Relaxed point defects in ZnFOH (Pnma)

Each is one defect in a periodic cell, named by the atoms that it adds and removes. Nearby atoms may have rearranged, and its site needn't be the most stable one. Unless it was free, the lattice is the bulk crystal's, which may come from another functional.

One O vacancy (F32H32O31Zn32, charge +2), loosely relaxed in r2SCAN+rVV10:
127
Lattice="0 6.2301 9.1623 0 6.2301 -9.1623 -10.2831 6.2301 0" pbc="T T T"
O -9.708 11.624 -8.203
F -7.295 10.051 -8.141
F -2.028 6.996 -7.869
O -4.577 8.557 -7.874
H -9.411 11.631 -7.274
Zn -3.807 6.995 -6.82
Zn -3.822 10.109 -6.811
H -0.794 7.014 -6.53
O -5.696 10.11 -5.894
F -8.25 11.66 -5.888
O -0.534 7.01 -5.591
F -3.091 8.571 -5.577
H -5.871 7.004 -4.953
H -5.97 10.096 -4.959
Zn -8.961 13.239 -4.664
Zn -8.973 10.139 -4.642
Zn -1.322 5.486 -4.536
Zn -1.322 8.534 -4.539
H -4.358 8.588 -4.217
H -4.368 11.716 -4.235
O -9.797 8.49 -3.683
F -7.081 7.018 -3.557
F -7.211 10.107 -3.592
O -9.749 11.676 -3.615
F -7.215 13.268 -3.572
O -9.745 14.813 -3.606
O -4.594 5.433 -3.261
F -2.025 7.015 -3.265
O -4.606 8.577 -3.275
O -4.592 11.703 -3.289
F -2.059 3.984 -3.223
F -2.035 10.034 -3.191
H -9.578 8.487 -2.728
H -9.481 11.662 -2.678
H -9.508 14.787 -2.664
Zn -6.474 11.691 -2.379
Zn -3.835 7.006 -2.259
Zn -6.441 8.589 -2.293
Zn -3.849 3.903 -2.166
Zn -3.873 10.139 -2.225
Zn -3.865 13.248 -2.213
H -0.847 3.952 -1.895
H -0.795 7.005 -1.87
H -0.739 10.044 -1.885
F -8.285 8.549 -1.354
O -5.678 7.016 -1.276
O -5.707 10.163 -1.291
F -8.26 11.65 -1.334
O -5.727 13.251 -1.312
F -8.29 14.793 -1.174
O -0.559 3.904 -0.967
F -3.096 5.473 -0.963
F -3.185 8.572 -0.996
F -3.061 11.697 -1.043
O -0.547 7.043 -0.926
O -0.499 10.079 -0.941
H -5.967 10.179 -0.352
H -5.975 13.246 -0.371
H -5.96 3.852 -0.329
H -5.918 7 -0.332
Zn -8.901 16.454 -0.204
Zn -8.959 7.017 -0.055
Zn -8.967 10.094 -0.081
Zn -8.937 13.154 -0.111
Zn -1.465 8.583 -0.038
Zn -1.313 2.334 0.07
Zn -1.329 5.441 0.11
Zn -1.317 11.684 0.082
H -4.325 5.453 0.386
H -4.377 8.565 0.386
H -4.326 11.666 0.354
H -4.315 14.783 0.351
F -7.194 6.981 1.013
O -9.736 8.548 0.981
F -7.199 10.125 1.01
O -9.726 11.655 0.989
F -7.22 13.241 1.008
F -2.038 3.883 1.318
O -4.587 5.445 1.325
O -4.594 8.556 1.335
F -2.03 10.089 1.272
O -4.579 11.668 1.294
F -1.956 7.051 1.369
O -9.871 14.5 1.361
H -0.248 7.634 1.72
H -9.465 8.561 1.916
H -9.419 11.635 1.912
H -9.272 14.737 2.118
Zn -6.452 5.45 2.246
Zn -6.459 8.555 2.247
Zn -6.438 11.669 2.216
Zn -6.413 14.779 2.207
Zn -3.807 7.001 2.355
Zn -3.827 10.116 2.357
H -0.873 3.941 2.679
H -0.861 10.07 2.676
O -5.673 7.004 3.297
F -8.253 8.59 3.285
O -5.695 10.125 3.291
F -8.281 11.763 3.308
O -5.67 13.226 3.258
F -8.248 14.75 3.314
O -0.582 3.95 3.611
F -3.026 5.47 3.584
F -3.017 8.539 3.586
O -0.573 10.066 3.608
F -3.085 11.654 3.582
H -5.937 7.012 4.233
H -5.954 10.139 4.229
Zn -8.98 10.127 4.5
Zn -8.76 13.229 4.643
Zn -1.438 5.304 4.785
Zn -1.421 8.714 4.791
H -4.354 8.576 4.952
H -4.335 11.634 4.963
O -9.822 11.759 5.48
F -7.239 10.146 5.612
F -2.006 7.012 5.699
O -4.585 8.581 5.897
H -9.606 11.791 6.432
Zn -6.473 8.578 6.798
Zn -6.422 11.684 6.851
H -0.822 6.998 7.232
F -8.279 11.754 7.761
O -5.722 10.107 7.89
F -3.077 8.543 8.136
O -0.555 6.991 8.166

One H vacancy (F32H31O32Zn32, charge -1), loosely relaxed in r2SCAN+rVV10:
127
Lattice="0 6.2301 9.1623 0 6.2301 -9.1623 -10.2831 6.2301 0" pbc="T T T"
F -7.183 10.132 -8.168
O -9.748 11.684 -8.16
F -2.058 7.012 -7.872
O -4.609 8.562 -7.858
H -9.489 11.681 -7.222
Zn -3.839 7.006 -6.809
Zn -3.828 10.118 -6.812
H -0.822 7.009 -6.492
O -5.685 10.127 -5.884
F -8.226 11.694 -5.872
O -0.556 7.01 -5.556
F -3.103 8.553 -5.583
H -5.988 7.011 -4.95
H -5.946 10.133 -4.946
Zn -8.96 10.115 -4.644
Zn -8.965 13.233 -4.642
Zn -1.317 5.44 -4.507
Zn -1.321 8.581 -4.505
H -4.34 8.551 -4.227
H -4.315 11.679 -4.216
F -7.212 7.012 -3.582
F -7.164 10.143 -3.582
O -9.727 11.687 -3.59
F -7.178 13.239 -3.573
O -9.729 14.781 -3.59
O -9.696 8.623 -3.538
F -2.037 3.875 -3.319
O -4.6 5.456 -3.291
F -2.055 7.009 -3.292
O -4.6 8.56 -3.289
F -2.039 10.14 -3.315
O -4.593 11.679 -3.282
H -9.467 11.681 -2.653
H -9.468 14.789 -2.652
H -9.429 8.63 -2.604
Zn -6.465 8.571 -2.368
Zn -3.804 3.892 -2.255
Zn -3.806 10.124 -2.253
Zn -6.446 11.684 -2.344
Zn -3.823 7.006 -2.224
Zn -3.803 13.235 -2.239
H -0.799 3.884 -1.922
H -0.782 7.008 -1.949
H -0.798 10.137 -1.923
O -5.688 7.013 -1.312
O -5.678 10.118 -1.31
F -8.226 11.674 -1.277
O -5.674 13.24 -1.301
F -8.226 14.802 -1.278
F -8.208 8.575 -1.238
O -0.551 3.902 -0.98
F -3.095 5.434 -1.027
O -0.523 7.01 -1.013
F -3.094 8.583 -1.028
O -0.552 10.122 -0.98
F -3.105 11.673 -0.984
H -5.941 3.913 -0.375
H -5.952 7.011 -0.375
H -5.941 10.11 -0.373
H -5.941 13.24 -0.364
Zn -8.976 13.236 -0.051
Zn -8.972 7.007 -0.049
Zn -8.976 10.131 -0.026
Zn -8.978 16.343 -0.028
Zn -1.324 2.345 0.058
Zn -1.318 5.473 0.081
Zn -1.315 8.552 0.079
Zn -1.323 11.685 0.057
H -4.338 5.45 0.359
H -4.336 8.561 0.359
H -4.343 11.677 0.37
H -4.343 14.796 0.368
F -7.188 7.009 1.003
O -9.748 8.562 1.003
F -7.182 10.118 0.998
O -9.756 11.686 0.989
F -7.188 13.24 0.989
O -9.753 14.789 0.988
F -2.186 7.011 1.127
F -2.057 3.885 1.293
O -4.604 5.444 1.295
O -4.601 8.566 1.295
F -2.055 10.138 1.291
O -4.608 11.68 1.307
H -9.488 8.564 1.941
H -9.602 11.779 1.948
H -9.6 14.696 1.947
Zn -6.449 5.456 2.229
Zn -6.446 8.565 2.228
Zn -6.479 11.683 2.237
Zn -6.478 14.803 2.235
Zn -3.794 7.003 2.354
Zn -3.827 10.12 2.35
H -0.784 3.873 2.645
H -0.785 10.139 2.646
O -5.675 7.009 3.277
F -8.224 8.545 3.29
O -5.686 10.123 3.278
F -8.213 11.633 3.296
O -5.701 13.241 3.281
F -8.213 14.84 3.293
O -0.533 3.862 3.585
F -3.126 5.431 3.58
O -0.483 7.001 3.577
F -3.126 8.581 3.579
O -0.534 10.151 3.585
F -3.102 11.691 3.579
H -5.935 7.009 4.215
H -5.947 10.115 4.216
Zn -1.255 5.521 4.522
Zn -1.251 8.484 4.516
Zn -8.959 10.118 4.519
Zn -9.067 13.235 4.537
H -4.314 8.565 4.947
H -4.341 11.695 4.934
F -7.164 10.107 5.582
O -9.696 11.616 5.622
F -2.051 7.007 5.923
O -4.591 8.565 5.881
H -9.429 11.613 6.556
Zn -6.445 8.569 6.819
Zn -6.466 11.689 6.794
H -0.808 7.012 7.242
O -5.678 10.136 7.85
F -8.21 11.673 7.921
O -0.544 7.013 8.182
F -3.106 8.573 8.178

One interstitial F atom (F33H32O32Zn32, charge -1), loosely relaxed in r2SCAN+rVV10:
129
Lattice="0 6.2301 9.1623 0 6.2301 -9.1623 -10.2831 6.2301 0" pbc="T T T"
H -4.293 8.566 -8.762
F -7.182 10.117 -8.152
O -9.757 11.651 -8.18
F -2.033 6.992 -7.867
O -4.549 8.564 -7.823
H -9.47 11.652 -7.251
Zn -6.438 8.603 -6.887
Zn -6.434 11.609 -6.886
Zn -3.804 7.001 -6.802
Zn -3.785 10.095 -6.783
H -0.825 6.997 -6.512
O -5.656 10.102 -5.819
F -8.253 11.64 -5.848
O -0.57 6.989 -5.572
F -3.092 8.534 -5.549
H -5.971 6.996 -4.929
H -5.957 10.102 -4.891
Zn -8.998 10.088 -4.639
Zn -8.987 13.2 -4.645
Zn -1.34 5.422 -4.521
Zn -1.318 8.535 -4.494
H -4.364 8.508 -4.204
H -4.387 11.659 -4.195
F -7.198 6.957 -3.599
O -9.793 8.529 -3.622
F -7.218 10.092 -3.579
O -9.791 11.65 -3.624
F -7.196 13.219 -3.59
O -9.751 14.764 -3.591
F -2.072 3.863 -3.278
O -4.613 5.405 -3.263
F -2.081 6.979 -3.285
O -4.634 8.512 -3.27
F -2.082 10.088 -3.283
O -4.642 11.649 -3.257
H -9.502 8.514 -2.688
H -9.501 11.665 -2.689
H -9.477 14.766 -2.654
Zn -6.521 8.522 -2.312
Zn -6.52 11.649 -2.276
Zn -6.483 14.763 -2.331
Zn -3.843 3.855 -2.208
Zn -3.864 6.967 -2.209
Zn -3.874 10.078 -2.226
Zn -3.862 13.193 -2.205
H -0.713 3.86 -1.914
H -0.8 6.983 -1.927
H -0.824 10.097 -1.925
F -8.387 8.441 -1.469
F -8.391 11.734 -1.466
O -5.721 6.966 -1.29
O -5.714 10.083 -1.32
O -5.717 13.212 -1.282
F -8.285 14.803 -1.339
O -0.483 3.865 -0.97
F -3.099 5.415 -0.986
O -0.547 6.987 -0.988
F -3.109 8.527 -1.002
O -0.561 10.096 -0.989
F -3.109 11.645 -1.003
H -6.026 6.924 -0.363
H -6.005 9.998 -0.392
H -6.013 13.271 -0.352
Zn -8.933 6.998 -0.052
Zn -1.276 2.323 0.048
Zn -1.29 5.414 0.036
Zn -8.824 10.094 0.034
Zn -8.927 13.174 -0.028
Zn -8.958 16.32 -0.043
Zn -1.31 8.532 0.051
Zn -1.314 11.659 0.056
H -4.301 5.41 0.407
H -4.281 8.514 0.405
H -4.306 11.671 0.393
F -7.153 8.977 0.597
F -7.255 11.293 0.641
F -7.204 6.596 0.936
F -7.195 13.663 0.907
O -9.753 8.533 1.007
O -9.795 11.653 1.012
O -9.76 14.765 0.984
F -2.03 3.864 1.292
O -4.551 5.409 1.347
F -2.035 6.978 1.291
F -2.039 10.1 1.286
O -4.52 11.677 1.342
O -4.504 8.518 1.352
H -9.495 8.506 1.944
H -9.529 11.679 1.947
H -9.485 14.773 1.917
Zn -6.41 8.481 2.254
Zn -6.411 11.73 2.272
Zn -3.79 6.965 2.375
Zn -3.814 10.105 2.354
H -0.835 10.097 2.642
H -0.807 3.868 2.662
H -0.829 6.964 2.652
O -5.729 10.1 3.242
O -5.683 6.969 3.304
F -8.235 8.528 3.306
F -8.249 11.664 3.32
O -5.684 13.241 3.303
F -8.254 14.781 3.316
O -0.56 3.867 3.604
F -3.096 5.423 3.618
O -0.575 6.973 3.593
F -3.124 8.549 3.627
O -0.583 10.095 3.582
F -3.123 11.653 3.619
H -5.977 6.978 4.234
H -6.004 10.097 4.177
Zn -8.981 10.092 4.523
Zn -8.992 13.208 4.52
Zn -1.342 8.54 4.645
Zn -1.322 5.423 4.672
H -4.337 8.528 4.973
H -4.333 11.64 4.967
F -7.187 10.089 5.562
O -9.758 11.646 5.578
F -2.082 6.973 5.88
O -4.614 8.53 5.906
H -9.484 11.646 6.514
Zn -6.482 11.641 6.826
H -0.814 6.976 7.239
F -8.279 11.61 7.826
O -5.705 10.089 7.877
O -0.555 6.974 8.176
F -3.091 8.538 8.174
H -5.988 10.094 8.81

One interstitial O atom (F32H32O33Zn32, charge -2), loosely relaxed in r2SCAN+rVV10:
129
Lattice="0 6.2301 9.1623 0 6.2301 -9.1623 -10.2831 6.2301 0" pbc="T T T"
F -7.148 10.129 -8.159
O -9.701 11.702 -8.148
O -4.565 8.551 -7.863
F -1.997 7.004 -7.831
H -9.439 11.713 -7.212
Zn -3.794 7.004 -6.807
H -0.814 7.007 -6.481
O -5.655 10.104 -5.89
F -8.181 11.696 -5.858
O -0.534 7.007 -5.547
F -3.092 8.532 -5.542
H -5.916 10.102 -4.953
Zn -8.941 10.117 -4.65
Zn -8.952 13.232 -4.644
Zn -1.29 5.43 -4.497
Zn -1.304 8.58 -4.492
H -4.272 5.471 -4.192
H -4.27 8.557 -4.188
H -4.287 11.692 -4.238
F -7.18 7.01 -3.653
O -9.683 8.603 -3.556
F -7.156 10.134 -3.607
O -9.707 11.684 -3.582
F -7.173 13.244 -3.591
O -9.713 14.781 -3.581
F -2.004 3.858 -3.332
O -4.564 5.447 -3.262
F -2.054 7.006 -3.281
O -4.559 8.586 -3.257
F -2.006 10.163 -3.33
O -4.603 11.709 -3.313
H -9.44 8.617 -2.615
H -9.457 11.687 -2.641
H -9.46 14.782 -2.641
Zn -6.478 8.588 -2.374
Zn -6.472 11.695 -2.359
Zn -3.81 10.22 -2.267
Zn -6.468 14.784 -2.338
Zn -3.877 7.016 -2.24
H -0.772 3.938 -1.859
H -0.827 7.006 -1.92
H -0.776 10.076 -1.852
O -5.851 7.005 -1.376
F -8.228 8.584 -1.265
O -5.719 10.145 -1.337
F -8.229 11.696 -1.291
O -5.698 13.236 -1.317
F -8.232 14.781 -1.287
O -0.539 7.006 -0.992
F -3.089 11.85 -0.965
O -0.477 3.909 -0.933
O -0.485 10.104 -0.926
F -2.959 4.726 -0.829
F -2.974 9.281 -0.831
H -5.945 3.903 -0.391
H -6.025 7.006 -0.42
F -3.333 7 -0.444
H -5.951 10.126 -0.393
H -5.964 13.232 -0.38
Zn -8.945 7.003 -0.063
Zn -9.005 13.24 -0.054
Zn -1.297 2.354 0.042
Zn -8.956 10.138 -0.011
Zn -8.962 16.342 0
Zn -1.305 11.658 0.05
Zn -1.407 5.534 0.17
Zn -1.411 8.475 0.169
H -4.273 5.527 0.385
H -4.27 8.51 0.389
H -4.266 11.694 0.373
H -4.268 14.771 0.369
F -7.158 7.007 1.028
O -9.696 8.544 1.007
F -7.144 10.108 1.005
O -9.698 11.678 1.007
F -7.164 13.232 0.987
O -9.701 14.795 1.01
O -4.574 5.423 1.309
O -4.569 8.59 1.316
O -4.563 11.685 1.303
F -1.96 3.767 1.419
F -1.963 10.239 1.422
O -1.844 7.004 1.526
H -9.436 8.532 1.944
H -9.494 11.758 1.954
H -9.496 14.712 1.957
Zn -6.389 5.46 2.244
Zn -3.678 7.006 2.24
Zn -6.43 11.673 2.217
Zn -6.431 14.787 2.213
Zn -3.783 3.884 2.334
H -1.18 7.006 2.343
Zn -6.383 8.548 2.254
Zn -3.781 10.127 2.347
H -0.762 3.843 2.662
H -0.758 10.161 2.661
O -5.588 7.002 3.282
F -8.181 8.54 3.307
O -5.653 10.133 3.283
F -8.176 11.644 3.302
O -5.669 13.231 3.268
F -8.176 14.818 3.301
O -0.491 3.859 3.599
F -3.102 5.375 3.629
O -0.477 7.01 3.589
F -3.103 8.633 3.634
O -0.484 10.148 3.597
F -3.087 11.708 3.62
H -5.837 7.005 4.221
H -5.921 10.136 4.217
H -5.989 13.234 4.189
Zn -8.947 10.116 4.513
Zn -9.014 13.235 4.518
Zn -1.244 5.498 4.566
Zn -1.248 8.516 4.574
H -4.29 8.566 4.929
F -7.161 10.105 5.558
O -9.682 11.636 5.604
F -2.029 7.007 5.886
O -4.604 8.559 5.855
H -9.442 11.623 6.546
Zn -6.485 11.659 6.773
Zn -3.807 7.02 6.902
Zn -3.811 10.054 6.894
H -0.794 7.002 7.249
O -5.716 10.112 7.826
F -8.231 11.655 7.899
O -0.516 7.003 8.183
F -3.086 8.4 8.201

One interstitial O atom (F32H32O33Zn32, charge -1, atomic moments summing to 0.9 μB), loosely relaxed in r2SCAN+rVV10:
129
Lattice="0 6.2301 9.1623 0 6.2301 -9.1623 -10.2831 6.2301 0" pbc="T T T"
F -7.161 10.121 -8.158
O -9.704 11.696 -8.167
O -4.554 8.556 -7.856
F -2.002 7.006 -7.821
H -9.433 11.693 -7.233
Zn -3.795 7.002 -6.798
Zn -3.79 10.108 -6.792
H -0.802 7.002 -6.488
O -5.669 10.098 -5.882
F -8.187 11.676 -5.868
O -0.525 7 -5.552
F -3.088 8.536 -5.526
H -5.947 7.001 -4.958
H -5.942 10.098 -4.948
Zn -8.944 10.121 -4.659
Zn -8.948 13.23 -4.659
Zn -1.288 5.438 -4.495
Zn -1.289 8.559 -4.495
H -4.307 11.689 -4.253
H -4.258 8.546 -4.157
H -4.253 5.476 -4.146
F -7.178 7.008 -3.61
O -9.705 8.551 -3.613
F -7.175 10.104 -3.612
O -9.702 11.673 -3.587
F -7.176 13.241 -3.614
O -9.702 14.787 -3.586
F -2.008 3.871 -3.295
F -2.028 7.005 -3.265
F -2.007 10.142 -3.299
O -4.614 11.698 -3.326
O -4.54 5.457 -3.213
O -4.547 8.571 -3.225
H -9.456 8.526 -2.67
H -9.449 11.683 -2.646
H -9.448 14.78 -2.646
Zn -6.48 11.693 -2.374
Zn -6.462 8.58 -2.344
Zn -3.831 10.22 -2.261
Zn -3.837 13.236 -2.269
Zn -3.849 7.023 -2.179
H -0.821 3.932 -1.862
H -0.767 7.014 -1.911
H -0.82 10.09 -1.865
O -5.757 7.019 -1.317
F -8.257 8.569 -1.308
O -5.743 10.158 -1.334
F -8.234 11.681 -1.295
O -5.718 13.244 -1.338
F -8.234 14.803 -1.296
O -0.47 7.015 -0.985
F -3.084 11.847 -0.986
O -0.532 3.93 -0.933
O -0.528 10.098 -0.937
F -3.076 9.297 -0.759
F -3.077 4.668 -0.721
F -3.018 6.981 -0.475
H -5.958 7.018 -0.365
H -5.99 10.162 -0.393
H -5.966 13.241 -0.398
Zn -8.956 7.011 -0.053
Zn -8.976 10.133 -0.04
Zn -8.967 13.244 -0.037
Zn -8.969 16.355 -0.043
Zn -1.328 2.36 0.069
Zn -1.403 5.528 0.123
Zn -1.395 8.502 0.121
Zn -1.318 11.67 0.064
H -4.249 5.309 0.39
H -4.246 8.697 0.384
H -4.262 11.689 0.375
H -4.262 14.777 0.375
F -7.162 7.008 1.013
O -9.707 8.557 0.997
F -7.164 10.117 1.002
O -9.704 11.677 0.999
F -7.153 13.232 0.99
O -9.698 14.812 0.998
O -4.556 5.42 1.313
O -4.551 8.589 1.309
O -4.553 11.679 1.306
F -1.951 3.795 1.446
F -1.956 10.218 1.429
O -1.784 7.017 1.566
H -9.436 8.557 1.93
H -9.476 11.705 1.943
H -9.467 14.78 1.941
Zn -6.389 5.454 2.229
Zn -3.678 7.003 2.204
Zn -6.389 8.556 2.228
Zn -6.421 11.67 2.212
Zn -6.421 14.783 2.211
H -1.061 7.013 2.328
Zn -3.784 10.129 2.369
H -0.79 3.857 2.68
H -0.787 10.148 2.674
O -5.588 7.005 3.247
F -8.186 8.554 3.293
O -5.665 10.133 3.282
F -8.2 11.689 3.3
O -5.668 13.228 3.272
F -8.198 14.768 3.3
O -0.499 3.877 3.613
F -3.089 5.401 3.626
O -0.502 7.006 3.586
F -3.09 8.611 3.628
O -0.5 10.126 3.608
F -3.087 11.697 3.637
H -5.834 7.008 4.187
H -5.941 10.139 4.215
Zn -8.945 10.104 4.505
Zn -8.947 13.231 4.5
Zn -1.296 5.455 4.61
Zn -1.3 8.557 4.615
H -4.306 8.566 4.914
O -9.703 11.682 5.549
F -7.173 10.151 5.552
F -2.025 7.005 5.846
O -4.612 8.556 5.842
H -9.455 11.715 6.492
Zn -6.482 8.565 6.787
Zn -6.454 11.68 6.83
Zn -3.834 10.033 6.91
H -0.836 7.014 7.263
O -5.746 10.097 7.834
F -8.256 11.685 7.854
O -0.535 7.016 8.189
F -3.086 8.375 8.181
H -5.991 10.088 8.775

One interstitial Zn atom (F32H32O32Zn33, charge +2), loosely relaxed in r2SCAN+rVV10:
129
Lattice="0 6.2301 9.1623 0 6.2301 -9.1623 -10.2831 6.2301 0" pbc="T T T"
F -7.19 10.154 -8.169
O -9.738 11.671 -8.17
F -2.071 7.002 -7.883
O -4.615 8.569 -7.858
H -9.49 11.681 -7.229
Zn -3.85 7.018 -6.812
Zn -3.847 10.123 -6.813
H -0.84 6.991 -6.491
O -5.709 10.142 -5.907
F -8.255 11.71 -5.868
O -0.602 7 -5.547
F -3.192 8.571 -5.523
H -5.948 10.207 -4.969
Zn -9.048 10.143 -4.712
Zn -9.055 13.222 -4.556
Zn -1.379 5.445 -4.522
Zn -1.377 8.568 -4.537
H -4.432 8.564 -4.182
H -4.346 11.668 -4.218
F -7.231 6.892 -3.603
O -9.736 8.562 -3.628
F -7.232 10.216 -3.598
O -9.796 11.643 -3.579
F -7.219 13.248 -3.602
O -9.817 14.795 -3.545
F -2.078 3.88 -3.308
O -4.632 5.459 -3.28
F -2.096 7.01 -3.29
F -2.094 10.127 -3.294
O -4.634 11.674 -3.286
O -4.714 8.565 -3.243
Zn -6.609 8.55 -2.799
H -9.621 8.563 -2.666
H -9.537 11.613 -2.641
H -9.565 14.796 -2.605
Zn -6.485 11.713 -2.367
Zn -3.814 10.142 -2.252
Zn -3.84 3.88 -2.237
Zn -3.813 6.994 -2.236
Zn -3.845 13.252 -2.238
H -0.823 3.907 -1.945
H -0.788 7.001 -1.939
H -0.784 10.134 -1.942
F -7.935 8.571 -1.265
F -8.212 11.619 -1.269
O -5.706 13.234 -1.313
F -8.234 14.794 -1.282
O -5.596 6.951 -1.154
O -5.584 10.196 -1.15
O -0.542 3.881 -1.013
F -3.103 5.424 -0.999
O -0.531 6.994 -1
F -3.07 8.571 -1.035
O -0.526 10.142 -1.003
F -3.099 11.713 -1.004
H -5.965 3.876 -0.37
H -5.475 6.392 -0.362
H -5.439 10.758 -0.362
H -5.967 13.256 -0.375
Zn -6.095 8.58 -0.079
Zn -9.006 10.147 -0.059
Zn -8.963 13.233 -0.07
Zn -8.961 16.348 -0.069
Zn -1.346 2.332 0.039
Zn -1.315 5.449 0.05
Zn -9.003 6.983 -0.048
Zn -1.268 8.572 0.03
Zn -1.31 11.685 0.048
H -4.184 5.37 0.374
H -3.881 8.564 0.448
H -4.17 11.772 0.372
H -4.345 14.798 0.368
O -9.732 8.565 0.928
O -9.742 11.683 0.989
F -7.191 13.215 0.99
O -9.727 14.792 0.983
F -7.194 7.183 1.1
F -7.197 9.959 1.102
O -4.621 5.48 1.244
O -4.526 8.567 1.196
O -4.617 11.658 1.237
F -2.07 3.898 1.278
F -2.076 7.025 1.252
F -2.07 10.114 1.253
H -9.489 8.566 1.871
H -9.492 11.676 1.931
H -9.49 14.794 1.926
Zn -6.491 5.452 2.217
Zn -6.492 11.692 2.211
Zn -6.479 14.802 2.214
Zn -3.82 10.145 2.342
Zn -3.821 6.995 2.351
H -0.854 7.009 2.623
H -0.854 10.124 2.627
H -0.841 3.909 2.666
Zn -6.597 8.569 2.695
O -5.672 6.979 3.306
F -8.418 8.562 3.346
O -5.67 10.163 3.299
F -8.256 11.652 3.29
O -5.711 13.228 3.253
F -8.231 14.795 3.318
F -3.142 8.573 3.546
O -0.602 3.903 3.61
F -3.15 5.447 3.572
O -0.6 7.008 3.564
O -0.603 10.125 3.568
F -3.152 11.693 3.572
H -5.951 13.157 4.19
H -5.855 6.879 4.258
H -5.851 10.264 4.252
Zn -9.046 13.212 4.452
Zn -1.376 5.459 4.632
Zn -1.357 8.563 4.617
Zn -9.056 10.133 4.594
H -4.348 8.569 4.937
H -4.344 11.698 4.951
F -7.22 10.106 5.554
O -9.795 11.709 5.579
F -2.081 7.02 5.853
O -4.626 8.568 5.87
H -9.537 11.742 6.517
Zn -6.484 8.567 6.795
Zn -6.483 11.631 6.796
H -0.819 6.992 7.215
O -5.701 10.126 7.855
F -8.207 11.744 7.898
O -0.536 7.021 8.147
F -3.122 8.567 8.162

One interstitial Zn atom (F32H32O32Zn33, charge +1, atomic moments summing to 0.6 μB), loosely relaxed in r2SCAN+rVV10:
129
Lattice="0 6.2301 9.1623 0 6.2301 -9.1623 -10.2831 6.2301 0" pbc="T T T"
F -7.189 10.151 -8.174
O -9.741 11.674 -8.171
F -2.071 7.002 -7.877
O -4.616 8.569 -7.86
H -9.491 11.686 -7.229
Zn -3.85 7.018 -6.81
Zn -3.846 10.123 -6.811
H -0.836 6.994 -6.491
O -5.707 10.144 -5.909
F -8.26 11.717 -5.873
O -0.6 7 -5.546
F -3.188 8.571 -5.525
H -5.948 10.207 -4.97
Zn -9.049 10.145 -4.713
Zn -9.052 13.222 -4.555
Zn -1.379 5.444 -4.52
Zn -1.376 8.567 -4.533
H -4.433 8.564 -4.185
H -4.345 11.672 -4.221
F -7.235 6.87 -3.625
O -9.742 8.562 -3.628
F -7.238 10.243 -3.623
O -9.802 11.646 -3.576
F -7.218 13.254 -3.603
O -9.819 14.794 -3.541
F -2.076 3.878 -3.304
O -4.63 5.454 -3.283
F -2.094 7.009 -3.286
F -2.092 10.127 -3.29
O -4.632 11.679 -3.288
O -4.716 8.565 -3.245
Zn -6.635 8.554 -2.826
H -9.619 8.562 -2.666
H -9.54 11.615 -2.638
H -9.568 14.796 -2.6
Zn -6.484 11.711 -2.362
Zn -3.819 10.14 -2.251
Zn -3.838 3.88 -2.237
Zn -3.819 6.995 -2.238
Zn -3.842 13.252 -2.238
H -0.825 3.906 -1.945
H -0.789 7.001 -1.941
H -0.785 10.135 -1.944
F -7.968 8.571 -1.266
F -8.219 11.634 -1.276
O -5.702 13.239 -1.312
F -8.235 14.794 -1.286
O -5.59 6.933 -1.144
O -5.579 10.213 -1.14
O -0.544 3.881 -1.012
F -3.1 5.421 -0.998
O -0.53 6.995 -1.002
F -3.066 8.569 -1.032
O -0.526 10.141 -1.005
F -3.095 11.716 -1.002
H -5.961 3.874 -0.368
H -5.963 13.258 -0.373
H -5.467 6.378 -0.348
H -5.435 10.77 -0.346
Zn -6.099 8.579 -0.096
Zn -9.004 10.142 -0.059
Zn -8.962 13.233 -0.071
Zn -8.96 16.35 -0.07
Zn -1.347 2.334 0.046
Zn -1.315 5.449 0.05
Zn -9.001 6.991 -0.049
Zn -1.27 8.572 0.03
Zn -1.309 11.686 0.049
H -4.176 5.367 0.375
H -3.88 8.564 0.444
H -4.164 11.775 0.373
H -4.347 14.798 0.365
O -9.748 8.566 0.943
O -9.745 11.683 0.99
F -7.19 13.22 0.986
O -9.728 14.793 0.981
F -7.199 7.17 1.102
F -7.201 9.97 1.104
O -4.613 5.476 1.246
O -4.523 8.567 1.195
O -4.611 11.663 1.239
F -2.071 3.9 1.284
F -2.071 7.023 1.256
F -2.066 10.116 1.257
H -9.504 8.567 1.887
H -9.493 11.671 1.931
H -9.491 14.794 1.924
Zn -6.491 5.455 2.216
Zn -6.493 11.688 2.211
Zn -6.48 14.802 2.214
Zn -3.819 10.144 2.342
Zn -3.82 6.997 2.35
H -0.851 7.004 2.62
H -0.852 10.128 2.624
H -0.837 3.905 2.665
Zn -6.594 8.569 2.682
O -5.665 6.98 3.309
O -5.662 10.161 3.303
F -8.262 11.645 3.285
O -5.709 13.226 3.251
F -8.237 14.796 3.306
F -8.416 8.561 3.35
O -0.6 3.9 3.61
F -3.147 5.447 3.578
O -0.597 7.005 3.561
F -3.136 8.572 3.552
O -0.601 10.127 3.565
F -3.148 11.693 3.576
H -5.95 13.156 4.189
H -5.849 6.881 4.263
H -5.844 10.261 4.257
Zn -9.045 13.21 4.452
Zn -1.376 5.457 4.634
Zn -1.354 8.562 4.616
Zn -9.053 10.132 4.595
H -4.346 8.568 4.935
H -4.342 11.693 4.947
F -7.219 10.101 5.554
O -9.801 11.706 5.582
F -2.078 7.02 5.857
O -4.623 8.567 5.869
H -9.54 11.741 6.52
Zn -6.483 8.567 6.793
Zn -6.482 11.634 6.802
H -0.821 6.995 7.216
O -5.698 10.121 7.856
F -8.216 11.73 7.891
O -0.54 7.023 8.149
F -3.121 8.567 8.166
